Relaxed structures: P-3m1 Mg3Sb2(0001) on P63mc PbI2(0001) [4H polytype]

1 cell of Mg3Sb2(0001) on 1 of PbI2(0001), with [1-210] along [11-20]; the film is strained by +0.2% and +0.2% in the plane and −0.1% along its normal. The learned potential PET-MAD placed the film on the substrate, for up to three pairs of terminations. DFT then relaxed up to 6 Å on each side of the interface, with the rest of the substrate held and the rest of the film rigid, and the same atoms of each slab alone.

The interface (8 I, 12 Mg, 4 Pb and 8 Sb atoms), relaxed in r2SCAN+rVV10:
32
Lattice="4.5697 0 0 -2.2849 3.9575 0 0 0 69.12" pbc="T T F"
I -0.002 2.634 7.388
Pb 2.284 1.314 9.274
I 2.281 3.953 11.151
I 2.285 1.319 14.479
Pb 0 2.638 16.362
I 0 0 18.242
I 0 2.638 21.54
Pb 2.285 1.319 23.422
I 0 0 25.303
I 2.299 1.308 28.523
Pb 0.017 2.627 30.381
I -2.264 3.943 32.272
Mg 2.288 3.926 35.356
Sb 2.285 1.29 36.096
Mg 0.026 2.591 37.806
Sb -2.245 3.901 39.454
Mg 2.323 1.264 40.449
Mg -2.247 3.902 42.365
Sb 2.323 1.264 43.37
Mg 0.038 2.583 45.006
Sb -2.247 3.902 46.643
Mg 2.323 1.264 47.648
Mg -2.247 3.902 49.564
Sb 2.323 1.264 50.569
Mg 0.038 2.583 52.205
Sb -2.247 3.902 53.842
Mg 2.323 1.264 54.846
Mg -2.247 3.902 56.763
Sb 2.324 1.264 57.766
Mg 0.039 2.592 59.352
Sb -2.253 3.904 61.089
Mg 2.316 1.265 61.792

The strained slab of P-3m1 Mg3Sb2(0001) alone (12 Mg and 8 Sb atoms), relaxed in r2SCAN+rVV10:
20
Lattice="4.5697 0 0 -2.2849 3.9575 0 0 0 40.32" pbc="T T F"
Mg 2.292 3.924 6.937
Sb 2.288 1.288 7.618
Mg 0.023 2.59 9.365
Sb 2.313 3.904 10.994
Mg 2.308 1.269 11.994
Mg 2.308 3.907 13.91
Sb 2.308 1.269 14.915
Mg 0.023 2.588 16.551
Sb 2.308 3.907 18.188
Mg 2.308 1.269 19.193
Mg 2.308 3.907 21.109
Sb 2.308 1.269 22.114
Mg 0.023 2.588 23.75
Sb 2.308 3.907 25.386
Mg 2.308 1.269 26.391
Mg 2.308 3.907 28.307
Sb 2.309 1.269 29.31
Mg 0.024 2.597 30.897
Sb 2.302 3.909 32.634
Mg 2.302 1.27 33.337
